Relaxed structures from a DFT study of Ta(NH2)Br adsorbed on N-terminated ε-TaN(10-11)

They can include metastable forms and reference structures, such as a clean host or a free molecule. Learned potentials proposed many of the starting structures, and made any amorphous part.

A slab (BrH2N49Ta49), relaxed in rev-vdW-DF2 with the first 56 atoms held:
101
Lattice="10.7408 0 0 0 10.4199 0 0 0 25" pbc="T T F"
N 3.712 1.023 6
N 9.083 3.628 6
N 3.712 6.233 6
N 9.083 8.838 6
Ta 5.541 0 6.553
Ta 0.17 2.605 6.553
Ta 5.541 5.21 6.553
Ta 0.17 7.815 6.553
Ta 2.224 0 6.961
N 7.594 0.559 6.961
Ta 7.594 2.605 6.961
N 2.224 3.164 6.961
Ta 2.224 5.21 6.961
N 7.594 5.769 6.961
Ta 7.594 7.815 6.961
N 2.224 8.374 6.961
Ta 9.648 0 7.369
Ta 4.277 2.605 7.369
Ta 9.648 5.21 7.369
Ta 4.277 7.815 7.369
N 0.735 1.023 7.922
N 6.106 3.628 7.922
N 0.735 6.233 7.922
N 6.106 8.838 7.922
N 5.292 1.023 8.447
N 10.662 3.628 8.447
N 5.292 6.233 8.447
N 10.662 8.838 8.447
Ta 7.12 0 9
Ta 1.75 2.605 9
Ta 7.12 5.21 9
Ta 1.75 7.815 9
Ta 3.803 0 9.408
N 9.174 0.559 9.408
Ta 9.174 2.605 9.408
N 3.803 3.164 9.408
Ta 3.803 5.21 9.408
N 9.174 5.769 9.408
Ta 9.174 7.815 9.408
N 3.803 8.374 9.408
Ta 0.486 0 9.816
Ta 5.857 2.605 9.816
Ta 0.486 5.21 9.816
Ta 5.857 7.815 9.816
N 2.315 1.023 10.369
N 7.685 3.628 10.369
N 2.315 6.233 10.369
N 7.685 8.838 10.369
N 6.872 1.023 10.894
N 1.501 3.628 10.894
N 6.872 6.233 10.894
N 1.501 8.838 10.894
Ta 8.7 0 11.447
Ta 3.33 2.605 11.447
Ta 8.7 5.21 11.447
Ta 3.33 7.815 11.447
N 0.009 0.548 11.847
N 5.393 3.169 11.832
Ta 0.027 7.79 11.85
Ta 0.015 2.591 11.851
Ta 5.39 5.202 11.854
N 0.012 5.751 11.861
N 5.386 8.377 11.858
Ta 5.393 10.417 11.863
Ta 7.446 2.592 12.278
Ta 2.066 5.216 12.267
Ta 7.445 7.817 12.269
Ta 2.059 10.411 12.263
N 3.879 1.019 12.784
N 9.266 3.618 12.809
N 3.903 6.234 12.807
N 9.287 8.826 12.789
N 3.031 3.616 13.341
N 8.408 6.207 13.336
N 3.052 8.826 13.344
N 8.429 0.981 13.353
Ta 4.903 2.634 13.864
Ta 10.358 5.196 13.938
Ta 4.978 7.85 13.939
Ta 10.356 10.407 13.921
Ta 6.898 0 14.307
N 1.624 0.553 14.338
Ta 1.485 2.576 14.253
N 6.971 3.177 14.313
Ta 6.862 5.227 14.281
N 1.638 5.797 14.32
Ta 1.507 7.809 14.27
N 7.027 8.411 14.332
Ta 3.708 0.061 14.592
Ta 3.733 5.254 14.608
Ta 9.102 7.839 14.598
Ta 9.069 2.558 14.702
N 0.045 3.569 15.134
N 5.386 6.23 15.148
N 0.01 8.775 15.165
N 5.358 1.047 15.298
Ta 6.392 2.46 16.216
N 8.454 2.83 16.758
H 8.712 3.753 17.129
H 8.833 2.123 17.396
Br 5.5 2.51 18.533

A slab (BrH2N49Ta49), relaxed in rev-vdW-DF2 with the first 56 atoms held:
101
Lattice="10.7408 0 0 0 10.4199 0 0 0 25" pbc="T T F"
N 3.712 1.023 6
N 9.083 3.628 6
N 3.712 6.233 6
N 9.083 8.838 6
Ta 5.541 0 6.553
Ta 0.17 2.605 6.553
Ta 5.541 5.21 6.553
Ta 0.17 7.815 6.553
Ta 2.224 0 6.961
N 7.594 0.559 6.961
Ta 7.594 2.605 6.961
N 2.224 3.164 6.961
Ta 2.224 5.21 6.961
N 7.594 5.769 6.961
Ta 7.594 7.815 6.961
N 2.224 8.374 6.961
Ta 9.648 0 7.369
Ta 4.277 2.605 7.369
Ta 9.648 5.21 7.369
Ta 4.277 7.815 7.369
N 0.735 1.023 7.922
N 6.106 3.628 7.922
N 0.735 6.233 7.922
N 6.106 8.838 7.922
N 5.292 1.023 8.447
N 10.662 3.628 8.447
N 5.292 6.233 8.447
N 10.662 8.838 8.447
Ta 7.12 0 9
Ta 1.75 2.605 9
Ta 7.12 5.21 9
Ta 1.75 7.815 9
Ta 3.803 0 9.408
N 9.174 0.559 9.408
Ta 9.174 2.605 9.408
N 3.803 3.164 9.408
Ta 3.803 5.21 9.408
N 9.174 5.769 9.408
Ta 9.174 7.815 9.408
N 3.803 8.374 9.408
Ta 0.486 0 9.816
Ta 5.857 2.605 9.816
Ta 0.486 5.21 9.816
Ta 5.857 7.815 9.816
N 2.315 1.023 10.369
N 7.685 3.628 10.369
N 2.315 6.233 10.369
N 7.685 8.838 10.369
N 6.872 1.023 10.894
N 1.501 3.628 10.894
N 6.872 6.233 10.894
N 1.501 8.838 10.894
Ta 8.7 0 11.447
Ta 3.33 2.605 11.447
Ta 8.7 5.21 11.447
Ta 3.33 7.815 11.447
N 5.379 3.154 11.847
N 0.023 5.774 11.832
Ta 5.397 10.395 11.85
N 0.016 0.562 11.858
Ta 0.022 2.602 11.863
Ta 5.386 5.196 11.851
Ta 0.02 7.807 11.854
N 5.382 8.356 11.861
Ta 2.075 0.002 12.269
Ta 7.429 2.596 12.263
Ta 2.076 5.197 12.278
Ta 7.437 7.821 12.267
N 3.916 1.011 12.789
N 9.25 3.624 12.784
N 3.896 6.223 12.809
N 9.273 8.839 12.807
N 8.422 1.011 13.344
N 8.401 6.221 13.341
N 3.038 8.812 13.336
N 3.059 3.586 13.354
Ta 10.348 0.035 13.939
Ta 4.986 2.592 13.921
Ta 10.274 5.239 13.864
Ta 4.988 7.801 13.938
N 1.657 0.595 14.332
Ta 1.528 2.604 14.308
N 6.994 3.158 14.338
Ta 6.856 5.181 14.253
N 1.601 5.783 14.315
Ta 1.491 7.833 14.281
N 7.008 8.402 14.32
Ta 6.877 10.414 14.27
Ta 3.732 0.024 14.598
Ta 9.078 2.666 14.592
Ta 9.103 7.859 14.608
Ta 3.699 5.164 14.702
N 5.416 6.174 15.133
N 0.015 8.835 15.148
N 5.38 0.961 15.165
N 10.728 3.652 15.299
Ta 1.022 5.066 16.216
N 3.082 5.443 16.757
H 3.336 6.371 17.117
H 3.467 4.744 17.401
Br 0.128 5.121 18.534

A slab (BrH2N49Ta49), relaxed in rev-vdW-DF2 with the first 56 atoms held:
101
Lattice="10.7408 0 0 0 10.4199 0 0 0 25" pbc="T T F"
N 3.712 1.023 6
N 9.083 3.628 6
N 3.712 6.233 6
N 9.083 8.838 6
Ta 5.541 0 6.553
Ta 0.17 2.605 6.553
Ta 5.541 5.21 6.553
Ta 0.17 7.815 6.553
Ta 2.224 0 6.961
N 7.594 0.559 6.961
Ta 7.594 2.605 6.961
N 2.224 3.164 6.961
Ta 2.224 5.21 6.961
N 7.594 5.769 6.961
Ta 7.594 7.815 6.961
N 2.224 8.374 6.961
Ta 9.648 0 7.369
Ta 4.277 2.605 7.369
Ta 9.648 5.21 7.369
Ta 4.277 7.815 7.369
N 0.735 1.023 7.922
N 6.106 3.628 7.922
N 0.735 6.233 7.922
N 6.106 8.838 7.922
N 5.292 1.023 8.447
N 10.662 3.628 8.447
N 5.292 6.233 8.447
N 10.662 8.838 8.447
Ta 7.12 0 9
Ta 1.75 2.605 9
Ta 7.12 5.21 9
Ta 1.75 7.815 9
Ta 3.803 0 9.408
N 9.174 0.559 9.408
Ta 9.174 2.605 9.408
N 3.803 3.164 9.408
Ta 3.803 5.21 9.408
N 9.174 5.769 9.408
Ta 9.174 7.815 9.408
N 3.803 8.374 9.408
Ta 0.486 0 9.816
Ta 5.857 2.605 9.816
Ta 0.486 5.21 9.816
Ta 5.857 7.815 9.816
N 2.315 1.023 10.369
N 7.685 3.628 10.369
N 2.315 6.233 10.369
N 7.685 8.838 10.369
N 6.872 1.023 10.894
N 1.501 3.628 10.894
N 6.872 6.233 10.894
N 1.501 8.838 10.894
Ta 8.7 0 11.447
Ta 3.33 2.605 11.447
Ta 8.7 5.21 11.447
Ta 3.33 7.815 11.447
N 5.392 3.18 11.834
Ta 5.384 5.213 11.848
Ta 0.028 7.787 11.85
N 0.015 0.55 11.852
Ta 0.015 2.594 11.855
N 0.007 5.751 11.864
N 5.386 8.375 11.855
Ta 5.395 10.417 11.861
Ta 7.446 2.597 12.256
Ta 2.057 5.211 12.269
Ta 7.441 7.808 12.272
Ta 2.072 10.415 12.271
N 3.9 1.033 12.79
N 9.266 3.624 12.793
N 3.894 6.236 12.805
N 9.286 8.818 12.789
N 8.445 0.968 13.33
N 3.028 3.619 13.335
N 8.386 6.189 13.351
N 3.061 8.83 13.355
Ta 4.918 2.675 13.874
Ta 10.333 5.184 13.947
Ta 4.988 7.846 13.938
Ta 10.375 10.394 13.919
N 6.98 3.165 14.23
Ta 6.906 0.002 14.284
N 1.654 0.576 14.335
Ta 1.485 2.587 14.279
N 1.618 5.79 14.321
Ta 1.51 7.8 14.265
N 7.031 8.409 14.334
Ta 6.903 5.222 14.425
Ta 3.768 0.091 14.592
Ta 3.715 5.257 14.602
Ta 9.101 7.832 14.596
Ta 9.066 2.538 14.659
N 10.731 3.538 15.165
N 5.316 6.257 15.172
N 0.016 8.772 15.154
N 5.422 1.103 15.289
Ta 6.66 2.51 16.195
N 6.953 4.596 16.602
H 7.856 4.777 17.053
H 6.223 5.109 17.107
Br 6.987 1.48 18.423

A slab (BrH2N49Ta49), relaxed in rev-vdW-DF2 with the first 56 atoms held:
101
Lattice="10.7408 0 0 0 10.4199 0 0 0 25" pbc="T T F"
N 3.712 1.023 6
N 9.083 3.628 6
N 3.712 6.233 6
N 9.083 8.838 6
Ta 5.541 0 6.553
Ta 0.17 2.605 6.553
Ta 5.541 5.21 6.553
Ta 0.17 7.815 6.553
Ta 2.224 0 6.961
N 7.594 0.559 6.961
Ta 7.594 2.605 6.961
N 2.224 3.164 6.961
Ta 2.224 5.21 6.961
N 7.594 5.769 6.961
Ta 7.594 7.815 6.961
N 2.224 8.374 6.961
Ta 9.648 0 7.369
Ta 4.277 2.605 7.369
Ta 9.648 5.21 7.369
Ta 4.277 7.815 7.369
N 0.735 1.023 7.922
N 6.106 3.628 7.922
N 0.735 6.233 7.922
N 6.106 8.838 7.922
N 5.292 1.023 8.447
N 10.662 3.628 8.447
N 5.292 6.233 8.447
N 10.662 8.838 8.447
Ta 7.12 0 9
Ta 1.75 2.605 9
Ta 7.12 5.21 9
Ta 1.75 7.815 9
Ta 3.803 0 9.408
N 9.174 0.559 9.408
Ta 9.174 2.605 9.408
N 3.803 3.164 9.408
Ta 3.803 5.21 9.408
N 9.174 5.769 9.408
Ta 9.174 7.815 9.408
N 3.803 8.374 9.408
Ta 0.486 0 9.816
Ta 5.857 2.605 9.816
Ta 0.486 5.21 9.816
Ta 5.857 7.815 9.816
N 2.315 1.023 10.369
N 7.685 3.628 10.369
N 2.315 6.233 10.369
N 7.685 8.838 10.369
N 6.872 1.023 10.894
N 1.501 3.628 10.894
N 6.872 6.233 10.894
N 1.501 8.838 10.894
Ta 8.7 0 11.447
Ta 3.33 2.605 11.447
Ta 8.7 5.21 11.447
Ta 3.33 7.815 11.447
Ta 5.4 5.184 11.848
N 0.004 0.56 11.856
Ta 0.017 2.598 11.853
N 5.386 3.145 11.862
N 0.014 5.763 11.857
Ta 0.03 7.802 11.86
N 5.384 8.367 11.851
Ta 5.378 10.411 11.859
Ta 7.439 2.606 12.264
Ta 2.073 5.211 12.263
Ta 7.44 7.813 12.263
Ta 2.05 10.417 12.28
N 3.878 1.025 12.803
N 9.266 3.629 12.785
N 3.919 6.215 12.784
N 9.281 8.841 12.798
N 3.058 3.617 13.32
N 8.424 6.222 13.33
N 3.07 8.797 13.328
N 8.389 1.002 13.388
Ta 10.278 0.016 13.909
Ta 4.976 2.577 13.934
Ta 10.334 5.221 13.937
Ta 4.993 7.78 13.923
Ta 1.512 2.675 14.263
N 6.979 3.191 14.322
Ta 6.894 5.207 14.27
N 1.66 5.759 14.34
Ta 1.567 7.779 14.309
N 7.011 8.364 14.33
Ta 6.836 10.371 14.267
N 1.568 0.625 14.353
Ta 9.021 2.693 14.632
Ta 3.728 5.239 14.596
Ta 9.118 7.842 14.59
Ta 3.691 10.356 14.664
N 5.369 0.932 15.16
N 0.016 3.603 15.153
N 5.389 6.166 15.161
N 0.02 8.819 15.317
N 9.851 1.077 15.909
Ta 1.346 10.06 16.177
H 9.22 0.516 16.491
H 10.492 1.608 16.525
Br 1.808 10.086 18.593

A slab (BrH2N49Ta49), relaxed in rev-vdW-DF2 with the first 56 atoms held:
101
Lattice="10.7408 0 0 0 10.4199 0 0 0 25" pbc="T T F"
N 3.712 1.023 6
N 9.083 3.628 6
N 3.712 6.233 6
N 9.083 8.838 6
Ta 5.541 0 6.553
Ta 0.17 2.605 6.553
Ta 5.541 5.21 6.553
Ta 0.17 7.815 6.553
Ta 2.224 0 6.961
N 7.594 0.559 6.961
Ta 7.594 2.605 6.961
N 2.224 3.164 6.961
Ta 2.224 5.21 6.961
N 7.594 5.769 6.961
Ta 7.594 7.815 6.961
N 2.224 8.374 6.961
Ta 9.648 0 7.369
Ta 4.277 2.605 7.369
Ta 9.648 5.21 7.369
Ta 4.277 7.815 7.369
N 0.735 1.023 7.922
N 6.106 3.628 7.922
N 0.735 6.233 7.922
N 6.106 8.838 7.922
N 5.292 1.023 8.447
N 10.662 3.628 8.447
N 5.292 6.233 8.447
N 10.662 8.838 8.447
Ta 7.12 0 9
Ta 1.75 2.605 9
Ta 7.12 5.21 9
Ta 1.75 7.815 9
Ta 3.803 0 9.408
N 9.174 0.559 9.408
Ta 9.174 2.605 9.408
N 3.803 3.164 9.408
Ta 3.803 5.21 9.408
N 9.174 5.769 9.408
Ta 9.174 7.815 9.408
N 3.803 8.374 9.408
Ta 0.486 0 9.816
Ta 5.857 2.605 9.816
Ta 0.486 5.21 9.816
Ta 5.857 7.815 9.816
N 2.315 1.023 10.369
N 7.685 3.628 10.369
N 2.315 6.233 10.369
N 7.685 8.838 10.369
N 6.872 1.023 10.894
N 1.501 3.628 10.894
N 6.872 6.233 10.894
N 1.501 8.838 10.894
Ta 8.7 0 11.447
Ta 3.33 2.605 11.447
Ta 8.7 5.21 11.447
Ta 3.33 7.815 11.447
N 0.022 0.569 11.806
Ta 5.382 10.413 11.837
Ta 0.012 2.603 11.854
N 5.387 3.159 11.859
Ta 5.389 5.198 11.856
N 0.013 5.769 11.867
Ta 0.015 7.814 11.869
N 5.378 8.374 11.855
Ta 7.455 2.621 12.28
Ta 2.065 5.216 12.268
Ta 7.436 7.803 12.255
Ta 2.081 10.405 12.262
N 3.922 1.018 12.796
N 9.268 3.635 12.817
N 3.894 6.231 12.79
N 9.256 8.84 12.793
N 8.418 1.005 13.296
N 3.04 3.606 13.343
N 8.417 6.197 13.369
N 3.008 8.783 13.359
Ta 10.359 0.037 13.851
Ta 5.006 2.6 13.948
Ta 10.371 5.202 13.942
Ta 4.952 7.837 13.917
N 1.657 0.571 14.297
Ta 1.5 2.583 14.256
N 7.005 3.204 14.328
Ta 6.841 5.21 14.266
N 1.629 5.867 14.318
Ta 1.395 7.885 14.33
N 6.959 8.358 14.262
Ta 7.002 10.373 14.416
Ta 3.769 0.026 14.606
Ta 3.711 5.246 14.592
Ta 8.997 7.866 14.642
Ta 9.08 2.498 14.697
N 0.033 3.562 15.14
N 5.404 0.962 15.182
N 5.342 6.19 15.16
N 10.644 8.97 15.338
Ta 9.165 10.282 16.311
N 8.901 1.912 16.831
H 7.961 2.109 17.201
Br 8.381 7.972 17.296
H 9.592 2.389 17.426
